Relaxed structures from a DFT study of these cases:
- a Ga vacancy with added H near the interface of amorphous SiO2 on amorphous InGaZnO4 (model 2)
- a Ga vacancy near the interface of amorphous SiO2 on amorphous InGaZnO4 (model 2)

They can include metastable forms and reference structures, such as a clean host or a free molecule. Learned potentials proposed many of the starting structures, and made any amorphous part.

A periodic cell (Ga19HIn20O150Si35Zn20, charge -2), relaxed in r2SCAN:
245
Lattice="11 0 0 0 11 0 0 0 26.7144" pbc="T T T"
In 8.381 5.845 0.126
In 0.018 9.033 0.091
O 3.471 9.087 0.109
Zn 9.024 1.137 0.25
O 7.009 1.47 0.196
O 7.221 3.993 0.548
Zn 10.688 3.525 0.651
O 6.69 7.008 0.753
O 6.836 9.594 0.965
O 9.771 10.536 1.025
Ga 2.562 10.54 1.127
Zn 2.671 7.586 1.258
O 9.727 7.782 1.283
Zn 6.068 0.364 1.447
O 3.946 6.251 1.698
O 4.242 0.011 1.845
O 9.505 2.394 1.792
Zn 2.327 2.556 1.767
O 1.452 9.179 1.83
O 0.981 4.062 2.059
O 9.048 5.321 2.105
O 1.622 0.851 2.179
In 8.506 9.206 2.299
Zn 10.685 6.525 2.375
Zn 10.552 0.728 2.477
In 7.859 3.413 2.586
In 5.71 6.653 2.6
O 3.587 3.355 2.896
O 1.47 6.825 2.934
O 6.539 1.871 3.22
In 2.829 5.241 3.219
O 7.462 7.616 3.475
Ga 4.503 10.229 3.521
O 6.711 5.029 3.631
O 8.898 10.81 3.568
Ga 1.586 8.568 3.669
O 3.489 8.725 3.739
O 6.319 10.176 3.756
In 0.032 3.62 3.862
Ga 8.462 5.941 3.868
Zn 4.768 2.366 4.032
O 0.123 1.632 4.242
Zn 1.875 0.821 4.323
O 9.082 4.032 4.402
O 4.415 6.26 4.418
O 10.056 6.693 4.415
O 3.817 0.615 4.518
Ga 7.305 0.649 4.486
O 0.867 10.005 4.625
O 1.536 4.622 5.084
Zn 6.838 8.658 5.13
Zn 10.047 0.122 5.194
Ga 5.68 5.117 5.333
Ga 3.681 7.715 5.484
O 4.494 3.641 5.567
O 1.744 7.766 5.553
O 8.589 1.356 5.668
O 5.004 9.005 5.992
O 6.615 6.706 6.088
O 8.234 9.592 6.109
O 6.125 1.018 6.162
Ga 2.73 3.601 6.202
In 0.178 6.322 6.163
O 2.339 1.784 6.284
O 6.968 4.186 6.406
In 9.002 3.236 6.479
Ga 1.044 9.486 6.483
In 4.252 0.12 6.565
O 10.982 0.002 6.947
O 3.939 6.661 7.027
O 9.462 5.289 7.053
Zn 7.755 0.406 7.335
Zn 6.081 2.692 7.349
Ga 7.669 5.763 7.319
O 2.653 9.876 7.266
O 10.901 3.031 7.399
O 10.793 8.335 7.417
Ga 0.913 1.49 7.494
Zn 5.569 7.693 7.498
Ga 8.975 8.84 7.583
O 2.713 4.197 7.922
O 7.975 2.268 8.168
O 0.967 6.105 8.16
O 8.159 7.374 8.322
Ga 2.891 6.042 8.384
O 4.734 0.265 8.586
Zn 0.106 4.402 8.809
O 8.298 10.116 8.793
O 5.232 3.044 9.016
O 7.048 5.269 9.044
O 1.756 1.47 9.127
In 3.582 9.575 9.143
Ga 0.565 7.801 9.21
O 5.367 8.439 9.18
Zn 3.07 3.045 9.401
O 2.482 7.712 9.492
O 4.096 5.741 9.824
Ga 8.613 6.135 9.813
Ga 8.56 2.653 9.873
Ga 5.567 4.592 9.967
O 0.395 9.537 10.036
O 9.986 1.496 10.083
Zn 9.75 10.591 10.064
O 9.33 4.38 10.165
O 10.249 7.031 10.217
In 6.986 8.973 10.316
In 4.981 1.261 10.453
Ga 0.711 2.005 10.55
O 0.909 3.838 10.568
O 3.43 10.471 11.024
O 3.675 2.658 11.137
O 7.349 2.11 11.16
Ga 3.702 7.006 11.16
O 7.832 7.135 11.171
O 5.998 10.59 11.33
O 8.665 9.74 11.541
In 1.519 10.057 11.704
H 2.917 4.666 11.753
Zn 10.627 4.662 11.808
O 5.904 4.764 11.772
O 5.247 7.8 11.976
O 0.875 1.064 12.105
O 2.939 5.515 12.246
In 9.637 7.93 12.204
O 2.64 8.126 12.234
In 7.498 0.375 12.515
Zn 6.882 3.362 12.658
O 10.724 6.255 12.822
In 6.731 6.396 12.796
In 4.367 9.599 12.78
Zn 1.412 6.949 13.201
O 0.286 8.993 13.251
O 6.168 1.861 13.579
O 10.358 3.475 13.557
O 8.059 4.71 13.56
O 8.192 7.573 13.845
O 2.449 10.361 13.751
O 8.96 0.654 13.857
In 0.956 2.103 13.866
O 2.847 3.147 14.142
O 5.674 10.46 14.148
In 3.653 4.982 14.159
O 5.37 6.195 14.442
Si 1.128 9.76 14.447
Si 9.198 4.078 14.551
Si 5.605 0.956 14.814
O 2.27 6.412 15
O 0.161 10.942 14.973
Si 9.537 10.939 15.149
O 4.157 1.352 15.36
O 8.361 3.002 15.443
Si 8.18 8.082 15.377
O 8.974 9.462 15.406
O 4.058 8.192 15.606
O 9.89 4.996 15.736
Si 5.341 7.204 15.738
O 1.434 8.784 15.693
O 1.444 2.139 15.806
Si 3.051 2.491 15.811
O 6.62 8.149 15.827
Si 2.556 7.671 15.993
O 6.654 1.096 16.072
O 3.973 4.033 16.109
O 9.244 0.767 16.501
Si 8.03 1.827 16.495
O 8.858 7.183 16.521
O 5.164 6.214 17.005
Si 9.433 5.793 17.072
Si 4.684 4.708 17.409
O 3.114 2.209 17.484
O 2.566 7.444 17.587
O 5.957 3.881 17.9
O 8.307 5.016 17.938
O 8.008 2.388 18.018
O 10.597 6.159 18.146
O 0.756 0.832 18.322
Si 7.436 3.798 18.534
Si 2.044 1.855 18.596
O 3.672 4.825 18.646
Si 2.615 7.903 19.138
O 9.924 9.816 19.231
O 1.38 3.193 19.255
O 3.029 9.447 19.366
Si 10.911 0.112 19.5
O 2.97 1.102 19.727
Si 10.896 6.554 19.694
O 1.17 7.541 19.748
O 3.684 7.048 19.985
Si 3.833 5.452 20.126
O 7.398 3.85 20.154
O 9.977 1.176 20.32
O 9.739 7.457 20.414
Si 2.636 10.669 20.372
O 0.159 5.169 20.516
Si 1.29 3.998 20.642
Si 9.358 9.027 20.574
O 1.04 10.581 20.554
O 5.284 5.244 20.744
O 2.685 4.75 21.016
O 7.766 9.08 20.953
Si 6.512 4.437 21.38
Si 9.45 0.622 21.755
O 1.038 2.895 21.806
O 9.896 10.016 21.805
O 3.309 10.602 21.821
O 7.825 0.568 21.852
Si 7.301 10.046 22.204
O 5.879 3.24 22.266
O 7.354 5.458 22.283
O 5.712 9.887 22.312
O 10.069 1.547 22.921
Si 4.43 10.62 22.96
Si 0.489 2.292 23.188
O 4.917 1.089 23.421
O 9.631 5.031 23.436
O 8.784 7.436 23.387
Si 8.259 5.902 23.547
Si 5.329 2.626 23.638
O 7.916 9.799 23.692
O 1.391 1.237 24.048
O 3.967 3.352 24.202
O 0.467 3.499 24.248
O 3.821 9.864 24.245
O 0.965 6.014 24.309
Si 8.88 8.699 24.402
Si 10.786 4.918 24.535
O 6.484 2.83 24.771
O 3.269 7.333 24.832
O 10.338 9.147 24.857
O 7.557 5.672 24.954
Si 2.089 6.38 25.418
Si 3.992 8.703 25.353
O 5.591 8.473 25.48
Si 1.202 1.287 25.677
Si 3.476 3.517 25.737
O 8.142 8.274 25.808
O 2.777 4.959 25.93
O 10.227 4.933 26.078
O 10.777 1.848 26.207
O 2.376 2.377 26.269
O 1.529 10.832 26.287
Si 6.386 2.911 26.396
O 1.324 7.156 26.608
Si 6.734 8.386 26.595
O 4.774 3.166 26.679

A periodic cell (Ga19HIn20O150Si35Zn20, charge +3, net moment 1 μB), relaxed in r2SCAN:
245
Lattice="11 0 0 0 11 0 0 0 26.7144" pbc="T T T"
In 8.302 5.851 -0.002
O 3.453 9.21 0.038
In 10.989 9.137 0.052
Zn 8.992 1.293 0.226
O 6.958 1.553 0.23
Zn 10.723 3.632 0.531
O 7.175 4.05 0.555
O 6.601 6.986 0.701
Zn 5.817 0.222 0.883
O 6.764 9.569 0.877
Ga 2.51 10.609 1.092
O 9.728 10.704 1.08
Zn 2.659 7.683 1.172
O 9.711 8.026 1.326
O 3.9 6.333 1.647
Zn 2.368 2.592 1.679
O 4.185 0.155 1.785
O 9.568 2.537 1.816
O 1.457 9.25 1.82
O 1.055 4.143 1.914
O 9.047 5.489 2.007
O 1.575 0.928 2.215
Zn 10.677 6.705 2.285
In 8.396 9.348 2.283
Zn 10.506 0.799 2.519
In 7.854 3.534 2.542
In 5.664 6.723 2.562
O 3.486 3.365 2.983
O 1.438 6.911 2.959
In 2.789 5.304 3.102
O 7.396 7.746 3.426
Ga 4.551 10.358 3.438
O 6.603 2.147 3.465
In 0.042 3.642 3.624
O 6.748 5.15 3.629
Ga 1.649 8.682 3.637
O 8.931 10.922 3.59
O 3.567 8.825 3.691
Ga 8.452 6.11 3.755
O 6.36 10.306 3.771
Zn 4.774 2.458 4.037
O 0.062 1.686 4.231
O 9.161 4.166 4.278
O 9.999 6.909 4.33
Zn 1.867 0.923 4.375
O 4.419 6.268 4.379
O 3.822 0.681 4.531
Ga 7.303 0.792 4.509
O 0.883 10.089 4.651
O 1.504 4.667 4.984
Zn 6.894 8.747 5.094
Zn 10.042 0.066 5.245
Ga 5.728 5.173 5.32
Ga 3.74 7.723 5.428
O 1.83 7.882 5.503
O 4.564 3.68 5.647
O 8.621 1.38 5.776
In 0.288 6.4 5.861
O 5.073 8.998 5.958
Ga 2.731 3.739 6.131
O 6.697 6.701 6.092
O 6.167 0.996 6.238
In 9.037 3.345 6.215
O 8.307 9.6 6.154
O 2.168 1.956 6.252
O 7.056 4.17 6.453
Ga 1.082 9.517 6.494
In 4.359 10.986 6.479
O 9.537 5.351 6.898
O 10.993 0.024 6.996
O 4.052 6.663 6.992
Zn 7.851 0.318 7.328
Zn 6.072 2.732 7.295
Ga 7.764 5.805 7.332
O 2.693 9.934 7.263
Ga 0.787 1.595 7.477
Zn 5.643 7.708 7.462
O 10.825 8.366 7.455
O 10.586 2.99 7.628
Ga 8.995 8.785 7.645
O 1.18 6.091 7.739
O 2.875 4.136 7.923
Ga 2.996 6.029 8.342
Zn 10.909 4.732 8.364
O 8.182 7.334 8.431
O 4.437 0.582 8.537
O 7.571 1.88 8.573
Zn 3.411 2.423 8.73
O 8.304 10.029 8.879
O 7.182 5.121 9.043
O 5.472 8.711 9.009
O 1.706 1.622 9.114
Ga 0.543 7.56 9.092
In 3.564 9.528 9.121
O 5.209 3.037 9.227
O 2.397 7.684 9.378
O 10.496 6.135 9.687
O 4.208 5.826 9.849
In 5.967 1.094 9.878
Ga 8.679 5.879 9.938
Ga 8.628 2.489 9.995
Ga 5.648 4.666 10
O 10.039 1.327 10.084
Zn 9.684 10.433 10.21
In 6.998 8.751 10.389
O 10.986 8.927 10.425
Ga 0.717 1.843 10.604
O 9.13 4.126 10.642
O 3.293 10.358 10.96
O 8.071 7.021 11.245
O 7.41 1.918 11.315
O 6.005 10.508 11.253
Ga 3.822 6.753 11.424
O 3.498 2.62 11.55
O 0.899 3.43 11.618
H 1.703 3.99 11.631
In 1.496 9.713 11.682
O 8.56 9.67 11.691
O 5.996 4.714 11.807
O 4.253 1.761 11.943
O 5.416 7.749 11.929
O 0.884 0.746 12.049
Zn 10.29 4.58 12.158
O 2.772 8.03 12.295
O 2.929 5.393 12.418
In 9.697 8.03 12.387
In 7.432 0.213 12.689
Zn 6.995 3.308 12.708
O 10.794 6.322 12.656
In 4.395 9.608 12.66
In 6.844 6.34 12.895
Zn 1.506 6.8 13.23
O 0.389 8.989 13.409
O 8.148 4.661 13.64
In 0.777 1.946 13.698
O 9.082 0.613 13.831
O 6.244 1.913 13.773
O 2.599 10.362 13.762
O 10.328 3.374 13.883
O 8.284 7.528 13.95
O 5.755 10.47 14.075
In 3.56 5.008 14.291
O 2.48 2.967 14.469
O 5.366 6.2 14.451
Si 1.296 9.812 14.51
Si 9.136 4.03 14.797
Si 5.728 0.892 14.913
O 0.331 0.103 14.967
O 2.224 6.424 15.137
Si 9.647 10.948 15.162
O 9.127 9.449 15.421
O 4.267 1.274 15.515
Si 8.245 8.095 15.474
O 8.211 2.998 15.615
O 4.087 8.155 15.709
Si 3.271 2.481 15.819
Si 5.394 7.207 15.765
O 6.654 8.191 15.81
O 1.541 8.904 15.806
O 9.848 4.993 15.896
O 4.136 3.911 16.102
Si 2.571 7.697 16.117
O 6.746 0.895 16.181
O 9.354 0.804 16.483
Si 8.056 1.747 16.628
O 8.83 7.196 16.657
O 2.251 2.171 16.987
O 5.294 6.152 16.996
Si 9.407 5.811 17.239
Si 4.82 4.68 17.447
O 2.538 7.431 17.688
O 6.013 3.762 17.942
O 8.056 2.282 18.143
O 8.303 4.965 18.053
O 0.425 0.817 18.278
O 10.583 6.182 18.271
Si 1.699 1.818 18.472
Si 7.485 3.708 18.643
O 3.676 4.756 18.553
O 1.242 3.188 19.188
Si 2.589 7.882 19.249
O 2.861 1.052 19.31
O 9.809 9.752 19.314
O 3.048 9.411 19.464
Si 10.743 0.074 19.553
Si 10.88 6.566 19.829
O 1.14 7.571 19.867
O 3.645 6.948 20.015
Si 3.817 5.356 20.075
O 7.438 3.746 20.245
Si 2.597 10.75 20.266
O 9.848 1.149 20.383
O 1.006 10.654 20.492
Si 1.244 3.942 20.626
O 5.299 5.138 20.596
O 0.168 5.159 20.6
O 9.703 7.426 20.551
Si 9.279 8.986 20.686
O 2.699 4.591 20.937
O 7.688 9.044 21.033
Si 6.497 4.425 21.381
O 0.993 2.802 21.745
O 3.29 10.954 21.697
Si 9.356 0.61 21.834
O 7.736 0.552 21.933
O 9.839 10.01 21.881
O 7.29 5.539 22.21
Si 7.174 10.038 22.234
O 5.834 3.276 22.299
O 5.58 9.931 22.259
Si 4.335 10.726 22.897
O 10.001 1.558 22.969
Si 0.435 2.294 23.161
O 9.565 5.027 23.358
O 8.812 7.448 23.39
O 4.886 1.118 23.51
Si 8.212 5.929 23.474
Si 5.276 2.668 23.659
O 7.743 9.75 23.738
O 1.348 1.263 24.044
O 3.684 9.889 24.122
O 3.909 3.405 24.205
O 0.459 3.551 24.173
O 0.887 6.088 24.271
Si 10.734 4.956 24.441
Si 8.805 8.718 24.392
O 6.422 2.89 24.8
O 3.193 7.379 24.83
O 7.465 5.672 24.858
O 10.208 9.302 24.882
Si 3.921 8.769 25.26
Si 1.999 6.435 25.391
O 5.525 8.527 25.405
Si 1.139 1.345 25.651
Si 3.406 3.588 25.722
O 8.103 8.187 25.797
O 2.67 5.008 25.927
O 10.165 4.987 25.991
O 10.72 1.933 26.174
O 2.331 2.41 26.274
O 1.421 10.896 26.311
Si 6.306 2.99 26.405
Si 6.66 8.336 26.511
O 1.249 7.234 26.597
O 4.696 3.246 26.704

A periodic cell (Ga19HIn20O150Si35Zn20, charge +1, net moment 1 μB), relaxed in r2SCAN:
245
Lattice="11 0 0 0 11 0 0 0 26.7144" pbc="T T T"
In 8.323 5.891 0.047
O 3.429 9.217 0.029
In 10.934 9.153 0.063
O 6.945 1.563 0.219
Zn 8.988 1.286 0.251
Zn 10.715 3.633 0.561
O 7.173 4.066 0.551
O 6.587 6.998 0.694
Zn 5.829 0.244 0.94
O 6.747 9.577 0.883
O 9.687 10.676 1.036
Ga 2.484 10.625 1.103
Zn 2.635 7.692 1.182
O 9.669 7.963 1.287
Zn 2.393 2.6 1.725
O 3.893 6.361 1.656
O 4.172 0.152 1.779
O 9.549 2.546 1.806
O 1.428 9.253 1.81
O 1.055 4.149 1.932
O 9.027 5.466 2.031
O 1.58 0.943 2.198
Zn 10.664 6.708 2.301
In 8.419 9.365 2.275
Zn 10.518 0.81 2.482
In 7.849 3.54 2.555
In 5.656 6.75 2.574
O 3.557 3.421 2.948
O 1.427 6.914 2.967
In 2.796 5.322 3.131
O 7.388 7.76 3.428
O 6.598 2.143 3.458
Ga 4.514 10.378 3.451
In 0.042 3.649 3.646
O 6.728 5.163 3.639
Ga 1.629 8.691 3.636
O 8.873 10.912 3.623
O 3.539 8.839 3.688
Ga 8.434 6.118 3.768
O 6.312 10.31 3.763
Zn 4.779 2.485 4.064
Zn 1.843 0.933 4.333
O 0.063 1.728 4.286
O 9.155 4.182 4.288
O 9.984 6.926 4.331
O 4.414 6.309 4.389
O 3.797 0.717 4.516
Ga 7.3 0.775 4.506
O 0.871 10.099 4.631
O 1.514 4.675 5.008
Zn 6.848 8.785 5.085
Zn 10.045 0.159 5.203
Ga 5.712 5.197 5.335
Ga 3.719 7.758 5.444
O 1.808 7.896 5.502
O 4.542 3.721 5.66
O 8.584 1.392 5.809
In 0.279 6.403 5.852
O 5.028 9.042 5.978
O 6.685 6.719 6.103
O 6.125 1.025 6.219
In 9.039 3.345 6.218
Ga 2.727 3.738 6.192
O 8.198 9.609 6.222
O 2.216 1.946 6.277
O 7.06 4.187 6.442
In 4.285 0.085 6.499
Ga 1.051 9.539 6.481
O 9.545 5.354 6.896
O 10.963 0.035 6.965
O 4.037 6.676 6.996
Zn 6.085 2.735 7.3
Ga 7.768 5.812 7.325
O 2.662 9.947 7.256
Zn 7.784 0.318 7.359
Ga 0.796 1.586 7.447
Zn 5.632 7.74 7.454
O 10.803 8.391 7.457
O 10.607 2.995 7.61
O 1.166 6.137 7.73
Ga 8.975 8.799 7.655
O 2.791 4.167 7.984
Zn 10.943 4.727 8.353
Ga 2.982 6.062 8.357
O 8.217 7.318 8.436
O 4.433 0.572 8.573
O 7.533 1.843 8.624
O 8.301 10.001 8.931
Zn 3.355 2.519 8.952
O 7.202 5.132 9.037
O 1.671 1.542 9.084
O 5.238 3.127 9.078
Ga 0.531 7.562 9.072
O 5.457 8.653 9.052
In 3.582 9.561 9.1
O 2.381 7.718 9.376
O 10.524 6.114 9.703
O 4.214 5.86 9.85
Ga 8.697 5.878 9.921
In 5.828 1.204 10.013
Ga 8.612 2.465 10.005
Ga 5.648 4.687 9.962
O 10.027 1.31 10.098
Zn 9.677 10.428 10.244
In 7.014 8.779 10.391
O 10.96 8.889 10.45
Ga 0.732 1.759 10.593
O 9.134 4.114 10.631
O 3.289 10.333 10.962
O 3.351 2.551 11.073
O 8.096 7.022 11.24
O 6.016 10.494 11.292
O 7.433 1.921 11.363
Ga 3.865 6.76 11.44
O 4.394 1.937 11.595
O 0.887 3.343 11.643
H 1.766 3.774 11.644
In 1.51 9.652 11.663
O 8.575 9.664 11.739
O 6.005 4.736 11.779
O 0.827 0.655 12.047
O 5.439 7.75 11.97
Zn 10.322 4.562 12.113
O 2.791 8.014 12.315
O 2.959 5.393 12.418
In 9.724 8.01 12.368
In 4.418 9.653 12.645
In 7.442 0.215 12.704
Zn 6.934 3.304 12.699
O 10.803 6.289 12.686
In 6.872 6.335 12.878
Zn 1.534 6.755 13.206
O 0.408 8.962 13.415
In 0.812 1.938 13.633
O 8.13 4.636 13.659
O 6.262 1.923 13.826
O 2.619 10.361 13.778
O 9.076 0.611 13.873
O 10.343 3.353 13.882
O 8.317 7.503 13.957
O 5.772 10.464 14.112
In 3.602 4.969 14.261
O 2.493 2.953 14.471
O 5.402 6.165 14.461
Si 1.313 9.798 14.502
Si 9.146 4.006 14.783
Si 5.741 0.887 14.935
O 0.345 0.082 14.977
O 2.263 6.385 15.142
Si 9.669 10.932 15.178
O 9.15 9.429 15.441
Si 8.27 8.076 15.471
O 4.278 1.253 15.556
O 8.248 2.979 15.643
O 4.114 8.13 15.719
Si 3.284 2.467 15.813
Si 5.42 7.181 15.759
O 6.679 8.167 15.816
O 1.567 8.879 15.798
O 9.856 4.977 15.889
O 4.158 3.894 16.102
Si 2.594 7.67 16.1
O 6.751 0.888 16.219
O 9.365 0.768 16.517
Si 8.076 1.725 16.641
O 8.845 7.182 16.67
O 2.265 2.183 16.994
O 5.321 6.135 17.006
Si 9.421 5.791 17.229
Si 4.838 4.663 17.439
O 2.551 7.416 17.68
O 6.027 3.749 17.957
O 8.322 4.951 18.063
O 8.074 2.268 18.161
O 0.447 0.81 18.272
O 10.6 6.159 18.267
Si 1.714 1.816 18.467
O 3.692 4.741 18.55
Si 7.502 3.695 18.649
O 1.25 3.179 19.193
Si 2.601 7.871 19.234
O 2.874 1.046 19.309
O 9.821 9.747 19.3
Si 10.759 0.066 19.541
O 3.062 9.401 19.458
Si 10.892 6.558 19.82
O 1.152 7.562 19.858
O 3.655 6.939 20.008
Si 3.83 5.346 20.067
O 7.449 3.744 20.254
Si 2.61 10.74 20.259
O 9.869 1.147 20.367
O 9.714 7.424 20.536
O 1.019 10.639 20.48
Si 1.254 3.936 20.63
O 5.309 5.134 20.598
O 0.18 5.156 20.601
Si 9.288 8.983 20.674
O 2.71 4.586 20.932
O 7.696 9.047 21.015
Si 6.498 4.41 21.391
O 1.002 2.795 21.745
O 3.303 10.949 21.688
Si 9.366 0.611 21.817
O 7.745 0.555 21.893
O 9.85 10.012 21.86
O 7.275 5.515 22.243
O 5.59 9.935 22.242
Si 7.184 10.043 22.219
O 5.821 3.254 22.287
Si 4.343 10.72 22.897
O 10 1.564 22.951
Si 0.434 2.297 23.167
O 9.565 5.046 23.366
O 8.765 7.459 23.368
O 4.894 1.111 23.509
Si 8.204 5.932 23.5
Si 5.273 2.666 23.666
O 7.764 9.777 23.715
O 1.342 1.267 24.044
O 3.682 9.879 24.105
O 3.903 3.4 24.197
O 0.452 3.563 24.157
O 0.888 6.09 24.265
Si 8.801 8.721 24.385
Si 10.732 4.965 24.455
O 6.423 2.904 24.793
O 3.188 7.383 24.815
O 10.225 9.255 24.85
O 7.486 5.683 24.896
Si 3.908 8.773 25.266
Si 1.996 6.444 25.393
O 5.513 8.537 25.4
Si 1.134 1.353 25.661
Si 3.402 3.589 25.72
O 8.079 8.22 25.781
O 2.675 5.015 25.91
O 10.17 4.99 25.999
O 10.715 1.95 26.162
O 2.33 2.418 26.261
O 1.413 10.9 26.3
Si 6.31 3.005 26.407
Si 6.645 8.354 26.517
O 1.245 7.235 26.59
O 4.697 3.258 26.688

A periodic cell (Ga19HIn20O150Si35Zn20, charge +2), relaxed in r2SCAN:
245
Lattice="11 0 0 0 11 0 0 0 26.7144" pbc="T T T"
In 8.332 5.897 0.042
O 3.433 9.217 0.022
In 10.936 9.149 0.05
Zn 8.996 1.289 0.244
O 6.957 1.571 0.225
Zn 10.732 3.639 0.547
O 7.183 4.07 0.554
O 6.592 6.997 0.695
Zn 5.826 0.24 0.896
O 6.741 9.572 0.887
O 9.687 10.677 1.032
Ga 2.488 10.619 1.089
Zn 2.644 7.694 1.167
O 9.676 7.963 1.287
Zn 2.406 2.598 1.705
O 3.894 6.364 1.661
O 4.178 0.154 1.763
O 9.58 2.554 1.828
O 1.438 9.248 1.812
O 1.072 4.154 1.924
O 9.034 5.469 2.039
O 1.583 0.941 2.193
Zn 10.67 6.709 2.298
In 8.422 9.365 2.262
Zn 10.53 0.802 2.47
In 7.861 3.547 2.548
In 5.664 6.744 2.569
O 3.542 3.408 2.971
O 1.424 6.907 2.986
In 2.792 5.317 3.118
O 7.392 7.761 3.43
Ga 4.523 10.377 3.427
O 6.614 2.153 3.463
In 0.032 3.632 3.612
O 6.738 5.163 3.645
Ga 1.632 8.685 3.632
O 8.885 10.909 3.622
O 3.543 8.843 3.7
Ga 8.444 6.124 3.77
O 6.315 10.313 3.774
Zn 4.794 2.483 4.051
Zn 1.859 0.917 4.291
O 0.097 1.732 4.314
O 9.167 4.182 4.299
O 4.417 6.299 4.395
O 9.986 6.928 4.352
O 3.801 0.716 4.496
Ga 7.318 0.775 4.485
O 0.872 10.093 4.633
O 1.517 4.657 5.017
Zn 6.85 8.784 5.077
Zn 10.069 0.169 5.192
Ga 5.725 5.192 5.328
Ga 3.723 7.754 5.437
O 1.81 7.892 5.515
O 4.569 3.705 5.676
O 8.592 1.387 5.8
In 0.299 6.382 5.847
O 5.032 9.037 5.988
O 6.691 6.708 6.115
O 6.122 1.019 6.234
In 9.059 3.339 6.219
Ga 2.742 3.729 6.17
O 8.195 9.592 6.233
O 2.28 1.925 6.34
In 4.276 0.075 6.467
O 7.071 4.175 6.458
Ga 1.045 9.529 6.477
O 9.549 5.347 6.924
O 10.97 0.037 6.976
O 4.039 6.689 7.005
Zn 7.792 0.304 7.32
Zn 6.071 2.735 7.288
Ga 7.764 5.795 7.334
O 2.652 9.953 7.257
Ga 0.815 1.58 7.452
Zn 5.642 7.74 7.452
O 10.803 8.39 7.48
O 10.626 2.988 7.63
Ga 8.973 8.783 7.662
O 1.177 6.135 7.755
O 2.831 4.156 7.969
Ga 2.994 6.043 8.347
Zn 10.936 4.734 8.364
O 8.2 7.311 8.459
O 4.423 0.538 8.564
O 7.543 1.836 8.601
Zn 3.373 2.464 8.844
O 8.293 9.997 8.936
O 1.685 1.556 9.122
O 7.185 5.112 9.053
Ga 0.541 7.566 9.083
O 5.452 8.635 9.069
In 3.582 9.534 9.072
O 5.217 3.048 9.181
O 2.399 7.727 9.398
O 10.519 6.127 9.719
In 5.908 1.095 9.924
O 4.206 5.826 9.853
Ga 8.691 5.877 9.923
Ga 8.595 2.477 10
Ga 5.644 4.656 9.988
O 10.006 1.321 10.125
Zn 9.684 10.426 10.229
In 7.035 8.747 10.381
O 10.995 8.924 10.451
Ga 0.695 1.821 10.594
O 9.123 4.114 10.639
O 3.338 10.365 10.985
O 7.385 1.91 11.337
O 3.314 2.243 11.255
O 8.086 7.009 11.253
O 6.029 10.451 11.289
Ga 3.854 6.759 11.417
O 4.067 1.27 11.502
O 0.889 3.402 11.629
H 1.72 3.916 11.623
In 1.5 9.704 11.695
O 8.591 9.66 11.735
O 5.98 4.713 11.807
O 0.867 0.71 12.041
O 5.425 7.728 11.984
Zn 10.294 4.583 12.132
O 2.797 8.059 12.265
O 2.939 5.423 12.425
In 9.714 8.011 12.387
In 7.436 0.201 12.694
Zn 6.969 3.3 12.709
O 10.812 6.307 12.68
In 4.443 9.589 12.71
In 6.864 6.322 12.892
Zn 1.529 6.805 13.221
O 0.421 8.954 13.432
In 0.833 1.969 13.649
O 8.162 4.641 13.626
O 6.156 1.931 13.761
O 2.612 10.356 13.763
O 9.058 0.644 13.851
O 10.359 3.37 13.888
O 8.306 7.501 13.963
O 5.778 10.467 14.119
In 3.59 5 14.28
O 2.511 2.979 14.468
O 5.4 6.173 14.474
Si 1.309 9.813 14.52
Si 9.158 4.024 14.783
O 0.333 0.104 14.95
Si 5.714 0.906 14.921
O 2.254 6.433 15.131
Si 9.652 10.959 15.156
O 9.138 9.453 15.403
Si 8.269 8.091 15.473
O 4.255 1.257 15.558
O 8.229 3 15.609
O 4.117 8.154 15.699
Si 3.28 2.488 15.827
Si 5.419 7.196 15.772
O 6.68 8.179 15.822
O 1.575 8.919 15.825
O 9.852 4.998 15.887
O 4.152 3.912 16.111
Si 2.6 7.702 16.114
O 6.744 0.93 16.181
O 9.354 0.795 16.492
Si 8.068 1.756 16.626
O 8.867 7.213 16.668
O 2.241 2.201 16.986
O 5.302 6.158 17.016
Si 9.423 5.813 17.234
Si 4.829 4.682 17.456
O 2.574 7.432 17.685
O 6.023 3.767 17.955
O 8.309 4.978 18.05
O 8.074 2.297 18.141
O 0.433 0.824 18.269
O 10.604 6.166 18.268
Si 1.701 1.828 18.469
Si 7.499 3.719 18.648
O 3.682 4.755 18.56
O 1.246 3.192 19.195
Si 2.607 7.884 19.247
O 2.869 1.056 19.295
O 9.817 9.758 19.298
Si 10.752 0.077 19.543
O 3.066 9.414 19.463
Si 10.893 6.568 19.824
O 1.152 7.574 19.851
O 3.654 6.947 20.022
Si 3.825 5.354 20.083
O 7.453 3.759 20.25
Si 2.609 10.756 20.258
O 9.862 1.157 20.369
O 9.713 7.433 20.533
O 1.018 10.653 20.475
Si 1.249 3.945 20.636
O 5.307 5.134 20.6
O 0.179 5.167 20.605
Si 9.284 8.993 20.672
O 2.705 4.592 20.944
O 7.693 9.053 21.012
Si 6.5 4.415 21.393
O 0.994 2.802 21.746
O 3.301 10.972 21.686
Si 9.36 0.618 21.819
O 7.739 0.56 21.896
O 9.847 10.019 21.859
O 7.274 5.521 22.244
O 5.584 9.94 22.236
Si 7.178 10.047 22.216
O 5.83 3.253 22.287
Si 4.342 10.728 22.892
O 9.996 1.566 22.956
Si 0.43 2.3 23.167
O 9.563 5.046 23.366
O 8.768 7.46 23.37
O 4.898 1.112 23.516
Si 8.204 5.935 23.5
Si 5.28 2.666 23.665
O 7.755 9.777 23.714
O 1.342 1.27 24.043
O 3.68 9.882 24.099
O 3.912 3.403 24.197
O 0.45 3.562 24.165
O 0.889 6.091 24.262
Si 8.799 8.726 24.381
Si 10.732 4.967 24.451
O 6.428 2.907 24.795
O 3.189 7.382 24.814
O 10.222 9.266 24.846
O 7.486 5.687 24.897
Si 3.91 8.773 25.255
Si 1.998 6.442 25.388
O 5.514 8.537 25.397
Si 1.137 1.354 25.657
Si 3.409 3.591 25.718
O 8.083 8.225 25.784
O 2.675 5.014 25.912
O 10.174 4.996 26
O 10.721 1.951 26.17
O 2.337 2.415 26.264
O 1.411 10.899 26.299
Si 6.317 3.012 26.406
Si 6.646 8.351 26.513
O 1.247 7.234 26.59
O 4.703 3.262 26.692
